Relaxed structures from a DFT study of an adlayer of atomic P on Cu(111)

They can include metastable forms and reference structures, such as a clean host or a free molecule. Learned potentials proposed many of the starting structures, and made any amorphous part.

A slab (Cu64P8), relaxed in rev-vdW-DF2 with the first 32 atoms held:
72
Lattice="10.2041 0 0 -5.102 8.837 0 0 0 22.5" pbc="T T F"
Cu 1.276 0.736 6
Cu 3.826 0.736 6
Cu 6.378 0.736 6
Cu 8.929 0.736 6
Cu 0 2.946 6
Cu 2.551 2.946 6
Cu 5.102 2.946 6
Cu 7.653 2.946 6
Cu -1.276 5.155 6
Cu 1.275 5.155 6
Cu 3.826 5.155 6
Cu 6.378 5.155 6
Cu -2.551 7.364 6
Cu 0 7.364 6
Cu 2.551 7.364 6
Cu 5.102 7.364 6
Cu 0 0 8.083
Cu 2.551 0 8.083
Cu 5.102 0 8.083
Cu 7.653 0 8.083
Cu -1.276 2.209 8.083
Cu 1.275 2.209 8.083
Cu 3.826 2.209 8.083
Cu 6.378 2.209 8.083
Cu -2.551 4.418 8.083
Cu 0 4.418 8.083
Cu 2.551 4.418 8.083
Cu 5.102 4.418 8.083
Cu -3.827 6.628 8.083
Cu -1.276 6.628 8.083
Cu 1.276 6.628 8.083
Cu 3.826 6.628 8.083
Cu 5.083 1.468 10.147
Cu 7.613 1.488 10.141
Cu 3.793 3.709 10.144
Cu -0.025 5.906 10.129
Cu 3.808 8.115 10.137
Cu -0.024 1.512 10.153
Cu 2.538 1.472 10.162
Cu -1.297 3.678 10.199
Cu 1.231 3.687 10.17
Cu 6.362 3.702 10.173
Cu -2.593 5.892 10.183
Cu 2.551 5.898 10.16
Cu 5.083 5.907 10.164
Cu -3.837 8.121 10.164
Cu -1.296 8.095 10.161
Cu 1.255 8.093 10.157
Cu 8.883 0.758 12.144
Cu 6.335 0.734 12.226
Cu 1.248 0.78 12.237
Cu 5.025 2.914 12.169
Cu 2.514 2.955 12.201
Cu -1.341 5.141 12.205
Cu 1.296 5.179 12.175
Cu -0.015 7.348 12.232
Cu 2.553 7.338 12.249
Cu 5.08 7.439 12.229
Cu 3.764 0.752 12.258
Cu 7.563 2.966 12.284
Cu 3.763 5.147 12.305
Cu 6.345 5.173 12.317
Cu -2.621 7.384 12.277
Cu -0.022 3.02 12.505
P 0.072 5.032 14.049
P -0.054 1.229 14.073
P 5.095 4.076 14.101
P 4.991 6.173 14.105
P 7.956 1.629 14.173
P -1.323 6.778 14.151
P 1.927 8.383 14.221
P -0.267 8.824 14.2

A slab (Cu64P8), relaxed in rev-vdW-DF2 with the first 32 atoms held:
72
Lattice="10.2041 0 0 -5.102 8.837 0 0 0 22.5" pbc="T T F"
Cu 1.276 0.736 6
Cu 3.826 0.736 6
Cu 6.378 0.736 6
Cu 8.929 0.736 6
Cu 0 2.946 6
Cu 2.551 2.946 6
Cu 5.102 2.946 6
Cu 7.653 2.946 6
Cu -1.276 5.155 6
Cu 1.275 5.155 6
Cu 3.826 5.155 6
Cu 6.378 5.155 6
Cu -2.551 7.364 6
Cu 0 7.364 6
Cu 2.551 7.364 6
Cu 5.102 7.364 6
Cu 0 0 8.083
Cu 2.551 0 8.083
Cu 5.102 0 8.083
Cu 7.653 0 8.083
Cu -1.276 2.209 8.083
Cu 1.275 2.209 8.083
Cu 3.826 2.209 8.083
Cu 6.378 2.209 8.083
Cu -2.551 4.418 8.083
Cu 0 4.418 8.083
Cu 2.551 4.418 8.083
Cu 5.102 4.418 8.083
Cu -3.827 6.628 8.083
Cu -1.276 6.628 8.083
Cu 1.276 6.628 8.083
Cu 3.826 6.628 8.083
Cu -0.003 1.47 10.147
Cu 7.627 1.475 10.143
Cu 1.247 3.698 10.142
Cu 6.352 3.681 10.143
Cu -2.579 5.904 10.137
Cu -3.839 8.11 10.139
Cu -1.285 8.111 10.15
Cu 2.54 1.495 10.158
Cu 5.078 1.488 10.174
Cu -1.298 3.695 10.17
Cu 3.816 3.723 10.191
Cu -0.025 5.899 10.168
Cu 2.534 5.905 10.165
Cu 5.054 5.897 10.189
Cu 1.241 8.114 10.162
Cu 3.811 8.111 10.16
Cu 3.804 0.785 12.238
Cu 8.955 0.773 12.219
Cu -0.009 2.949 12.228
Cu 2.515 2.947 12.201
Cu 7.657 2.958 12.221
Cu 1.167 5.144 12.216
Cu 6.319 5.144 12.175
Cu -2.555 7.355 12.178
Cu 2.536 7.442 12.215
Cu 5.078 7.39 12.246
Cu 6.336 0.74 12.263
Cu 1.248 0.752 12.258
Cu 5.017 2.982 12.273
Cu -1.32 5.156 12.276
Cu -0.013 7.339 12.3
Cu 3.789 5.231 12.477
P -1.302 8.209 14.027
P 7.724 1.317 14.055
P 2.306 4.151 14.1
P 2.064 6.258 14.088
P 6.305 2.983 14.2
P -2.614 4.856 14.209
P -3.517 8.303 14.183
P 5.786 6.224 14.256

A slab (Cu64P10), relaxed in rev-vdW-DF2 with the first 32 atoms held:
74
Lattice="10.2041 0 0 -5.102 8.837 0 0 0 22.5" pbc="T T F"
Cu 1.276 0.736 6
Cu 3.826 0.736 6
Cu 6.378 0.736 6
Cu 8.929 0.736 6
Cu 0 2.946 6
Cu 2.551 2.946 6
Cu 5.102 2.946 6
Cu 7.653 2.946 6
Cu -1.276 5.155 6
Cu 1.275 5.155 6
Cu 3.826 5.155 6
Cu 6.378 5.155 6
Cu -2.551 7.364 6
Cu 0 7.364 6
Cu 2.551 7.364 6
Cu 5.102 7.364 6
Cu 0 0 8.083
Cu 2.551 0 8.083
Cu 5.102 0 8.083
Cu 7.653 0 8.083
Cu -1.276 2.209 8.083
Cu 1.275 2.209 8.083
Cu 3.826 2.209 8.083
Cu 6.378 2.209 8.083
Cu -2.551 4.418 8.083
Cu 0 4.418 8.083
Cu 2.551 4.418 8.083
Cu 5.102 4.418 8.083
Cu -3.827 6.628 8.083
Cu -1.276 6.628 8.083
Cu 1.276 6.628 8.083
Cu 3.826 6.628 8.083
Cu 3.806 3.706 10.144
Cu 6.355 3.692 10.142
Cu -2.579 5.908 10.13
Cu -0.025 5.9 10.147
Cu -1.31 8.111 10.142
Cu 1.27 8.107 10.125
Cu -0.026 1.48 10.169
Cu 2.513 1.482 10.169
Cu 5.076 1.486 10.175
Cu 7.615 1.479 10.153
Cu -1.288 3.681 10.165
Cu 1.247 3.711 10.167
Cu 2.54 5.914 10.192
Cu 5.101 5.896 10.16
Cu -3.866 8.142 10.183
Cu 3.799 8.092 10.176
Cu -0.077 7.378 12.143
Cu 8.856 0.724 12.22
Cu 6.316 0.76 12.249
Cu 7.64 2.927 12.23
Cu 2.562 2.989 12.192
Cu 5.07 2.978 12.239
Cu 6.405 5.138 12.219
Cu -1.3 5.178 12.204
Cu 3.814 5.183 12.244
Cu -2.609 7.39 12.219
Cu 5.072 7.378 12.248
Cu 3.756 0.764 12.254
Cu -0.038 3.016 12.258
Cu 1.235 5.185 12.288
Cu 1.236 0.741 12.384
Cu 2.528 7.373 12.357
P -0.389 1.563 14.108
P 1.49 2.49 14.109
P 6.61 3.58 14.23
P -2.386 5.424 14.234
P 0.88 6.705 14.19
P -0.326 8.646 14.153
P 4.464 4.122 14.333
P 4.391 6.367 14.322
P -3.728 7.199 14.313
P 1.933 8.704 14.299

A slab (Cu64P10), relaxed in rev-vdW-DF2 with the first 32 atoms held:
74
Lattice="10.2041 0 0 -5.102 8.837 0 0 0 22.5" pbc="T T F"
Cu 1.276 0.736 6
Cu 3.826 0.736 6
Cu 6.378 0.736 6
Cu 8.929 0.736 6
Cu 0 2.946 6
Cu 2.551 2.946 6
Cu 5.102 2.946 6
Cu 7.653 2.946 6
Cu -1.276 5.155 6
Cu 1.275 5.155 6
Cu 3.826 5.155 6
Cu 6.378 5.155 6
Cu -2.551 7.364 6
Cu 0 7.364 6
Cu 2.551 7.364 6
Cu 5.102 7.364 6
Cu 0 0 8.083
Cu 2.551 0 8.083
Cu 5.102 0 8.083
Cu 7.653 0 8.083
Cu -1.276 2.209 8.083
Cu 1.275 2.209 8.083
Cu 3.826 2.209 8.083
Cu 6.378 2.209 8.083
Cu -2.551 4.418 8.083
Cu 0 4.418 8.083
Cu 2.551 4.418 8.083
Cu 5.102 4.418 8.083
Cu -3.827 6.628 8.083
Cu -1.276 6.628 8.083
Cu 1.276 6.628 8.083
Cu 3.826 6.628 8.083
Cu 7.619 1.48 10.147
Cu 3.807 3.696 10.137
Cu 6.361 3.682 10.149
Cu -0.017 5.914 10.142
Cu 5.08 5.897 10.127
Cu -0.03 1.512 10.174
Cu 2.522 1.475 10.17
Cu 5.083 1.48 10.157
Cu -1.298 3.692 10.188
Cu 1.237 3.685 10.156
Cu -2.569 5.918 10.165
Cu 2.567 5.906 10.166
Cu -3.842 8.115 10.155
Cu -1.286 8.109 10.182
Cu 1.253 8.083 10.177
Cu 3.794 8.136 10.166
Cu 6.337 0.703 12.217
Cu 1.205 0.773 12.246
Cu 8.874 0.791 12.215
Cu 5.076 2.926 12.228
Cu 2.483 2.967 12.197
Cu 6.382 5.145 12.181
Cu -1.339 5.151 12.21
Cu 1.305 5.182 12.165
Cu 5.061 7.366 12.157
Cu 3.767 0.783 12.274
Cu 7.585 2.953 12.26
Cu 3.802 5.148 12.301
Cu -0.022 7.337 12.324
Cu -2.616 7.415 12.3
Cu 2.537 7.338 12.356
Cu -0.041 3.01 12.463
P 3.716 3.342 14.086
P 0.12 5.048 14.061
P 7.591 1.581 14.177
P 5.352 4.784 14.193
P -1.451 6.587 14.237
P -4.356 8.304 14.235
P -0.327 1.459 14.278
P 4.192 6.751 14.253
P 1.573 8.341 14.294
P -0.626 8.713 14.275

A slab (Cu64P10), relaxed in rev-vdW-DF2 with the first 32 atoms held:
74
Lattice="10.2041 0 0 -5.102 8.837 0 0 0 22.5" pbc="T T F"
Cu 1.276 0.736 6
Cu 3.826 0.736 6
Cu 6.378 0.736 6
Cu 8.929 0.736 6
Cu 0 2.946 6
Cu 2.551 2.946 6
Cu 5.102 2.946 6
Cu 7.653 2.946 6
Cu -1.276 5.155 6
Cu 1.275 5.155 6
Cu 3.826 5.155 6
Cu 6.378 5.155 6
Cu -2.551 7.364 6
Cu 0 7.364 6
Cu 2.551 7.364 6
Cu 5.102 7.364 6
Cu 0 0 8.083
Cu 2.551 0 8.083
Cu 5.102 0 8.083
Cu 7.653 0 8.083
Cu -1.276 2.209 8.083
Cu 1.275 2.209 8.083
Cu 3.826 2.209 8.083
Cu 6.378 2.209 8.083
Cu -2.551 4.418 8.083
Cu 0 4.418 8.083
Cu 2.551 4.418 8.083
Cu 5.102 4.418 8.083
Cu -3.827 6.628 8.083
Cu -1.276 6.628 8.083
Cu 1.276 6.628 8.083
Cu 3.826 6.628 8.083
Cu -2.572 5.9 10.128
Cu -0.026 5.902 10.142
Cu -1.312 8.109 10.143
Cu 1.268 8.12 10.126
Cu -0.028 1.482 10.158
Cu 2.521 1.477 10.177
Cu 5.079 1.481 10.182
Cu 7.61 1.496 10.154
Cu -1.286 3.675 10.178
Cu 1.245 3.694 10.181
Cu 3.801 3.694 10.153
Cu 6.351 3.707 10.157
Cu 2.533 5.905 10.186
Cu 5.089 5.891 10.154
Cu -3.869 8.131 10.174
Cu 3.799 8.087 10.159
Cu -0.069 7.37 12.136
Cu 8.838 0.721 12.181
Cu 2.556 2.986 12.236
Cu 5.071 2.969 12.238
Cu -1.296 5.163 12.207
Cu 3.803 5.179 12.245
Cu 6.389 5.202 12.233
Cu -2.59 7.412 12.207
Cu 1.236 0.736 12.311
Cu 3.77 0.753 12.276
Cu 6.327 0.762 12.286
Cu -0.053 2.976 12.306
Cu 7.614 2.957 12.251
Cu 1.223 5.161 12.272
Cu 2.507 7.367 12.305
Cu 5.05 7.385 12.254
P -0.356 1.336 14.098
P 1.472 2.351 14.129
P -2.359 4.76 14.241
P 0.789 6.539 14.19
P -3.475 6.689 14.229
P -0.368 8.505 14.193
P 6.389 3.098 14.314
P 4.337 3.998 14.32
P 4.556 6.227 14.32
P 1.88 8.521 14.298

A slab (Cu64P12), relaxed in rev-vdW-DF2 with the first 32 atoms held:
76
Lattice="10.2041 0 0 -5.102 8.837 0 0 0 22.5" pbc="T T F"
Cu 1.276 0.736 6
Cu 3.826 0.736 6
Cu 6.378 0.736 6
Cu 8.929 0.736 6
Cu 0 2.946 6
Cu 2.551 2.946 6
Cu 5.102 2.946 6
Cu 7.653 2.946 6
Cu -1.276 5.155 6
Cu 1.275 5.155 6
Cu 3.826 5.155 6
Cu 6.378 5.155 6
Cu -2.551 7.364 6
Cu 0 7.364 6
Cu 2.551 7.364 6
Cu 5.102 7.364 6
Cu 0 0 8.083
Cu 2.551 0 8.083
Cu 5.102 0 8.083
Cu 7.653 0 8.083
Cu -1.276 2.209 8.083
Cu 1.275 2.209 8.083
Cu 3.826 2.209 8.083
Cu 6.378 2.209 8.083
Cu -2.551 4.418 8.083
Cu 0 4.418 8.083
Cu 2.551 4.418 8.083
Cu 5.102 4.418 8.083
Cu -3.827 6.628 8.083
Cu -1.276 6.628 8.083
Cu 1.276 6.628 8.083
Cu 3.826 6.628 8.083
Cu 7.633 1.491 10.133
Cu -1.289 3.687 10.14
Cu 3.791 3.69 10.141
Cu -0.019 5.91 10.133
Cu -3.861 8.11 10.141
Cu 1.262 8.106 10.141
Cu -0.018 1.494 10.161
Cu 2.537 1.468 10.213
Cu 5.066 1.478 10.155
Cu 1.25 3.71 10.182
Cu 6.356 3.696 10.165
Cu -2.587 5.897 10.155
Cu 2.532 5.913 10.162
Cu 5.088 5.887 10.213
Cu -1.296 8.114 10.165
Cu 3.802 8.128 10.182
Cu 1.225 0.74 12.24
Cu 6.339 0.744 12.164
Cu 5.055 2.953 12.173
Cu 7.636 2.973 12.193
Cu -1.314 5.163 12.164
Cu 3.776 5.158 12.241
Cu -2.597 7.372 12.172
Cu -0.014 7.391 12.194
Cu 8.856 0.76 12.264
Cu 2.48 2.937 12.264
Cu -0.03 2.962 12.294
Cu 1.202 5.177 12.266
Cu 2.524 7.381 12.295
Cu 5.034 7.356 12.263
Cu 3.801 0.71 12.413
Cu 6.351 5.129 12.414
P 5.303 1.474 14.202
P 3.211 3.901 14.242
P -2.35 5.893 14.201
P -4.441 8.319 14.239
P 7.385 0.517 14.3
P 8.616 2.323 14.266
P -0.269 4.936 14.302
P 0.963 6.742 14.272
P 0.577 1.731 14.367
P 5.461 3.722 14.356
P 3.126 6.149 14.371
P -2.191 8.14 14.357

A slab (Cu64P12), relaxed in rev-vdW-DF2 with the first 32 atoms held:
76
Lattice="10.2041 0 0 -5.102 8.837 0 0 0 22.5" pbc="T T F"
Cu 1.276 0.736 6
Cu 3.826 0.736 6
Cu 6.378 0.736 6
Cu 8.929 0.736 6
Cu 0 2.946 6
Cu 2.551 2.946 6
Cu 5.102 2.946 6
Cu 7.653 2.946 6
Cu -1.276 5.155 6
Cu 1.275 5.155 6
Cu 3.826 5.155 6
Cu 6.378 5.155 6
Cu -2.551 7.364 6
Cu 0 7.364 6
Cu 2.551 7.364 6
Cu 5.102 7.364 6
Cu 0 0 8.083
Cu 2.551 0 8.083
Cu 5.102 0 8.083
Cu 7.653 0 8.083
Cu -1.276 2.209 8.083
Cu 1.275 2.209 8.083
Cu 3.826 2.209 8.083
Cu 6.378 2.209 8.083
Cu -2.551 4.418 8.083
Cu 0 4.418 8.083
Cu 2.551 4.418 8.083
Cu 5.102 4.418 8.083
Cu -3.827 6.628 8.083
Cu -1.276 6.628 8.083
Cu 1.276 6.628 8.083
Cu 3.826 6.628 8.083
Cu 7.632 1.492 10.133
Cu -1.291 3.688 10.141
Cu 3.789 3.692 10.141
Cu -0.021 5.911 10.133
Cu -3.864 8.11 10.141
Cu 1.26 8.107 10.141
Cu -0.02 1.495 10.161
Cu 2.534 1.469 10.213
Cu 5.064 1.479 10.155
Cu 1.249 3.711 10.182
Cu 6.354 3.696 10.165
Cu -2.589 5.898 10.155
Cu 2.531 5.913 10.161
Cu 5.085 5.888 10.213
Cu -1.299 8.115 10.165
Cu 3.8 8.129 10.182
Cu 1.222 0.741 12.24
Cu 6.335 0.747 12.164
Cu 5.052 2.956 12.171
Cu 7.634 2.976 12.195
Cu -1.318 5.165 12.164
Cu 3.772 5.16 12.24
Cu -2.601 7.374 12.171
Cu -0.019 7.394 12.195
Cu 8.852 0.761 12.266
Cu 2.477 2.939 12.266
Cu -0.033 2.964 12.293
Cu 1.199 5.179 12.266
Cu 2.518 7.382 12.294
Cu 5.028 7.357 12.265
Cu 3.797 0.713 12.416
Cu 6.348 5.131 12.416
P 5.298 1.476 14.202
P 3.207 3.905 14.242
P -2.358 5.896 14.201
P -4.446 8.325 14.241
P 7.38 0.521 14.3
P 8.611 2.327 14.27
P -0.276 4.94 14.301
P 0.958 6.744 14.27
P 0.573 1.738 14.368
P 5.457 3.724 14.356
P 3.123 6.156 14.368
P -2.196 8.144 14.356

A slab (Cu64P12), relaxed in rev-vdW-DF2 with the first 32 atoms held:
76
Lattice="10.2041 0 0 -5.102 8.837 0 0 0 22.5" pbc="T T F"
Cu 1.276 0.736 6
Cu 3.826 0.736 6
Cu 6.378 0.736 6
Cu 8.929 0.736 6
Cu 0 2.946 6
Cu 2.551 2.946 6
Cu 5.102 2.946 6
Cu 7.653 2.946 6
Cu -1.276 5.155 6
Cu 1.275 5.155 6
Cu 3.826 5.155 6
Cu 6.378 5.155 6
Cu -2.551 7.364 6
Cu 0 7.364 6
Cu 2.551 7.364 6
Cu 5.102 7.364 6
Cu 0 0 8.083
Cu 2.551 0 8.083
Cu 5.102 0 8.083
Cu 7.653 0 8.083
Cu -1.276 2.209 8.083
Cu 1.275 2.209 8.083
Cu 3.826 2.209 8.083
Cu 6.378 2.209 8.083
Cu -2.551 4.418 8.083
Cu 0 4.418 8.083
Cu 2.551 4.418 8.083
Cu 5.102 4.418 8.083
Cu -3.827 6.628 8.083
Cu -1.276 6.628 8.083
Cu 1.276 6.628 8.083
Cu 3.826 6.628 8.083
Cu 7.631 1.493 10.128
Cu 1.257 3.705 10.146
Cu 6.348 3.688 10.141
Cu -0.033 5.897 10.138
Cu 5.086 5.917 10.116
Cu -0.027 1.487 10.17
Cu 2.534 1.475 10.179
Cu 5.088 1.499 10.174
Cu -1.28 3.7 10.161
Cu 3.809 3.696 10.169
Cu -2.562 5.913 10.17
Cu 2.527 5.916 10.184
Cu -3.837 8.115 10.16
Cu -1.289 8.111 10.158
Cu 1.272 8.113 10.165
Cu 3.794 8.136 10.184
Cu 6.354 5.156 12.149
Cu 6.367 0.777 12.194
Cu -0.006 2.977 12.245
Cu 2.53 2.962 12.223
Cu 7.624 2.988 12.159
Cu 1.248 5.187 12.247
Cu 3.8 5.19 12.212
Cu -0.023 7.362 12.162
Cu 5.066 7.426 12.179
Cu 1.233 0.746 12.278
Cu 3.812 0.751 12.257
Cu 8.871 0.799 12.309
Cu -1.358 5.17 12.298
Cu -2.567 7.421 12.323
Cu 5.038 2.96 12.358
Cu 2.541 7.393 12.425
P 5.07 4.63 14.18
P 4.135 6.701 14.242
P -0.919 8.025 14.249
P 5.13 1.237 14.26
P 0.063 1.593 14.271
P 8.236 2.548 14.318
P 1.504 3.299 14.267
P -0.082 4.849 14.266
P -3.081 5.562 14.319
P 0.998 6.769 14.291
P -3.969 7.631 14.304
P 7.282 0.54 14.385

A slab (Cu64P12), relaxed in rev-vdW-DF2 with the first 32 atoms held:
76
Lattice="10.2041 0 0 -5.102 8.837 0 0 0 22.5" pbc="T T F"
Cu 1.276 0.736 6
Cu 3.826 0.736 6
Cu 6.378 0.736 6
Cu 8.929 0.736 6
Cu 0 2.946 6
Cu 2.551 2.946 6
Cu 5.102 2.946 6
Cu 7.653 2.946 6
Cu -1.276 5.155 6
Cu 1.275 5.155 6
Cu 3.826 5.155 6
Cu 6.378 5.155 6
Cu -2.551 7.364 6
Cu 0 7.364 6
Cu 2.551 7.364 6
Cu 5.102 7.364 6
Cu 0 0 8.083
Cu 2.551 0 8.083
Cu 5.102 0 8.083
Cu 7.653 0 8.083
Cu -1.276 2.209 8.083
Cu 1.275 2.209 8.083
Cu 3.826 2.209 8.083
Cu 6.378 2.209 8.083
Cu -2.551 4.418 8.083
Cu 0 4.418 8.083
Cu 2.551 4.418 8.083
Cu 5.102 4.418 8.083
Cu -3.827 6.628 8.083
Cu -1.276 6.628 8.083
Cu 1.276 6.628 8.083
Cu 3.826 6.628 8.083
Cu 7.638 1.492 10.144
Cu 6.342 3.692 10.147
Cu -2.577 5.917 10.147
Cu -0.024 5.896 10.144
Cu 1.263 8.108 10.118
Cu -0.03 1.483 10.173
Cu 2.524 1.489 10.188
Cu 5.067 1.488 10.159
Cu -1.301 3.697 10.156
Cu 1.251 3.703 10.173
Cu 3.795 3.692 10.172
Cu 2.538 5.896 10.181
Cu 5.097 5.895 10.158
Cu -3.851 8.123 10.172
Cu -1.306 8.123 10.159
Cu 3.816 8.11 10.181
Cu 6.344 0.785 12.144
Cu -0.058 7.37 12.144
Cu -0.07 2.987 12.222
Cu 7.619 2.969 12.225
Cu 6.396 5.145 12.217
Cu -1.313 5.174 12.225
Cu 3.815 5.173 12.245
Cu 2.533 7.375 12.236
Cu 5.081 7.365 12.245
Cu 1.215 0.747 12.263
Cu 3.771 0.769 12.33
Cu 8.879 0.762 12.342
Cu 2.512 2.993 12.263
Cu 5.048 2.958 12.277
Cu 1.228 5.186 12.342
Cu -2.589 7.405 12.277
P 7.345 0.008 14.203
P -0.033 1.646 14.22
P 2.214 1.667 14.237
P 1.112 3.627 14.221
P 1.112 6.888 14.203
P 5.37 1.119 14.284
P 6.696 3.712 14.262
P -2.418 5.599 14.262
P 4.294 6.357 14.33
P -0.837 8.045 14.285
P 4.519 4.149 14.368
P -3.885 7.266 14.368

A slab (Cu64P14), relaxed in rev-vdW-DF2 with the first 32 atoms held:
78
Lattice="10.2041 0 0 -5.102 8.837 0 0 0 22.5" pbc="T T F"
Cu 1.276 0.736 6
Cu 3.826 0.736 6
Cu 6.378 0.736 6
Cu 8.929 0.736 6
Cu 0 2.946 6
Cu 2.551 2.946 6
Cu 5.102 2.946 6
Cu 7.653 2.946 6
Cu -1.276 5.155 6
Cu 1.275 5.155 6
Cu 3.826 5.155 6
Cu 6.378 5.155 6
Cu -2.551 7.364 6
Cu 0 7.364 6
Cu 2.551 7.364 6
Cu 5.102 7.364 6
Cu 0 0 8.083
Cu 2.551 0 8.083
Cu 5.102 0 8.083
Cu 7.653 0 8.083
Cu -1.276 2.209 8.083
Cu 1.275 2.209 8.083
Cu 3.826 2.209 8.083
Cu 6.378 2.209 8.083
Cu -2.551 4.418 8.083
Cu 0 4.418 8.083
Cu 2.551 4.418 8.083
Cu 5.102 4.418 8.083
Cu -3.827 6.628 8.083
Cu -1.276 6.628 8.083
Cu 1.276 6.628 8.083
Cu 3.826 6.628 8.083
Cu 3.811 3.685 10.13
Cu -2.578 5.911 10.149
Cu -3.859 8.113 10.142
Cu -0.004 1.476 10.153
Cu 2.54 1.468 10.18
Cu 5.083 1.466 10.159
Cu 7.654 1.491 10.152
Cu -1.289 3.682 10.157
Cu 1.265 3.706 10.168
Cu 6.368 3.698 10.177
Cu -0.013 5.895 10.157
Cu 2.521 5.909 10.174
Cu 5.09 5.911 10.181
Cu -1.303 8.107 10.161
Cu 1.271 8.116 10.162
Cu 3.812 8.101 10.182
Cu 8.948 0.74 12.221
Cu 6.391 0.751 12.213
Cu 2.514 2.945 12.213
Cu 5.064 2.95 12.194
Cu -0.021 2.962 12.22
Cu -1.328 5.164 12.18
Cu 3.767 5.156 12.178
Cu -2.621 7.392 12.198
Cu -0.022 7.398 12.196
Cu 1.267 0.734 12.273
Cu 3.825 0.742 12.333
Cu 7.658 2.987 12.292
Cu 1.244 5.169 12.345
Cu 6.34 5.163 12.317
Cu 2.522 7.374 12.324
Cu 5.067 7.39 12.324
P -0.413 6.096 14.099
P 6.627 2.133 14.236
P 1.386 3.022 14.243
P 4.741 4.439 14.248
P 3.054 5.972 14.266
P -3.807 6.751 14.269
P -2.784 8.69 14.277
P 2.172 8.815 14.331
P 9.497 0.302 14.437
P 4.386 2.206 14.351
P -0.761 2.515 14.412
P -2.376 5.046 14.43
P -0.61 8.322 14.433
P 1.259 5.015 15.236

A slab (Cu64P14), relaxed in rev-vdW-DF2 with the first 32 atoms held:
78
Lattice="10.2041 0 0 -5.102 8.837 0 0 0 22.5" pbc="T T F"
Cu 1.276 0.736 6
Cu 3.826 0.736 6
Cu 6.378 0.736 6
Cu 8.929 0.736 6
Cu 0 2.946 6
Cu 2.551 2.946 6
Cu 5.102 2.946 6
Cu 7.653 2.946 6
Cu -1.276 5.155 6
Cu 1.275 5.155 6
Cu 3.826 5.155 6
Cu 6.378 5.155 6
Cu -2.551 7.364 6
Cu 0 7.364 6
Cu 2.551 7.364 6
Cu 5.102 7.364 6
Cu 0 0 8.083
Cu 2.551 0 8.083
Cu 5.102 0 8.083
Cu 7.653 0 8.083
Cu -1.276 2.209 8.083
Cu 1.275 2.209 8.083
Cu 3.826 2.209 8.083
Cu 6.378 2.209 8.083
Cu -2.551 4.418 8.083
Cu 0 4.418 8.083
Cu 2.551 4.418 8.083
Cu 5.102 4.418 8.083
Cu -3.827 6.628 8.083
Cu -1.276 6.628 8.083
Cu 1.276 6.628 8.083
Cu 3.826 6.628 8.083
Cu 3.805 3.699 10.15
Cu -0.008 5.882 10.142
Cu -1.3 8.111 10.141
Cu 1.297 8.108 10.118
Cu 3.817 8.107 10.142
Cu -0.002 1.484 10.175
Cu 2.529 1.478 10.154
Cu 5.081 1.478 10.176
Cu 7.644 1.475 10.158
Cu -1.288 3.682 10.167
Cu 1.256 3.689 10.192
Cu 6.355 3.695 10.174
Cu -2.585 5.883 10.177
Cu 2.526 5.897 10.186
Cu 5.098 5.891 10.188
Cu -3.849 8.113 10.166
Cu 0.032 7.396 12.087
Cu 8.913 0.731 12.211
Cu 6.372 0.751 12.239
Cu 2.511 2.942 12.22
Cu 5.074 2.963 12.23
Cu 7.638 2.973 12.2
Cu -1.296 5.169 12.226
Cu -2.573 7.376 12.211
Cu 5.085 7.351 12.216
Cu 3.772 0.749 12.314
Cu 1.248 0.761 12.303
Cu -0.02 2.95 12.324
Cu 1.27 5.145 12.309
Cu 3.825 5.167 12.257
Cu 2.581 7.359 12.283
Cu 6.356 5.184 12.478
P -0.394 6.266 14.116
P 4.22 8.32 14.142
P 0.596 8.354 14.14
P 3.593 2.501 14.21
P 6.805 2.078 14.27
P 2.81 5.719 14.307
P -2.849 8.467 14.27
P -0.005 1.531 14.368
P -1.515 3.179 14.35
P 5.405 3.787 14.434
P -2.597 6.247 14.439
P 0.95 4.577 14.63
P 4.021 0.574 15.291
P 2.461 7.689 15.335

A slab (Cu64P14), relaxed in rev-vdW-DF2 with the first 32 atoms held:
78
Lattice="10.2041 0 0 -5.102 8.837 0 0 0 22.5" pbc="T T F"
Cu 1.276 0.736 6
Cu 3.826 0.736 6
Cu 6.378 0.736 6
Cu 8.929 0.736 6
Cu 0 2.946 6
Cu 2.551 2.946 6
Cu 5.102 2.946 6
Cu 7.653 2.946 6
Cu -1.276 5.155 6
Cu 1.275 5.155 6
Cu 3.826 5.155 6
Cu 6.378 5.155 6
Cu -2.551 7.364 6
Cu 0 7.364 6
Cu 2.551 7.364 6
Cu 5.102 7.364 6
Cu 0 0 8.083
Cu 2.551 0 8.083
Cu 5.102 0 8.083
Cu 7.653 0 8.083
Cu -1.276 2.209 8.083
Cu 1.275 2.209 8.083
Cu 3.826 2.209 8.083
Cu 6.378 2.209 8.083
Cu -2.551 4.418 8.083
Cu 0 4.418 8.083
Cu 2.551 4.418 8.083
Cu 5.102 4.418 8.083
Cu -3.827 6.628 8.083
Cu -1.276 6.628 8.083
Cu 1.276 6.628 8.083
Cu 3.826 6.628 8.083
Cu -0.015 1.486 10.132
Cu 2.545 1.482 10.146
Cu 7.638 1.471 10.135
Cu 3.816 3.695 10.144
Cu -3.85 8.099 10.132
Cu 5.079 1.479 10.174
Cu -1.289 3.683 10.174
Cu 1.248 3.703 10.181
Cu 6.37 3.703 10.166
Cu -2.571 5.894 10.176
Cu -0.01 5.885 10.169
Cu 2.522 5.891 10.176
Cu 5.101 5.904 10.202
Cu -1.306 8.105 10.165
Cu 1.263 8.111 10.159
Cu 3.818 8.092 10.174
Cu 1.246 0.753 12.147
Cu 6.34 0.712 12.246
Cu 8.938 0.735 12.182
Cu 7.646 2.934 12.22
Cu 2.513 2.982 12.194
Cu 5.073 2.996 12.217
Cu -1.302 5.146 12.242
Cu 3.787 5.198 12.225
Cu -2.604 7.38 12.227
Cu -0.032 7.384 12.197
Cu 2.496 7.383 12.246
Cu 3.816 0.731 12.281
Cu -0.01 2.946 12.299
Cu 5.072 7.385 12.34
Cu 1.251 5.163 12.382
Cu 6.351 5.16 12.377
P -3.01 8.829 14.147
P 6.623 1.961 14.199
P 3.646 2.566 14.233
P -0.322 6.237 14.156
P 8.845 2.297 14.285
P 1.368 2.964 14.298
P 3.038 5.981 14.277
P -3.765 6.776 14.342
P 9.33 0.096 14.377
P 5.494 3.864 14.418
P -2.212 5.191 14.479
P 2.223 8.037 14.492
P 4.169 0.428 14.651
P 1.258 5.026 15.208
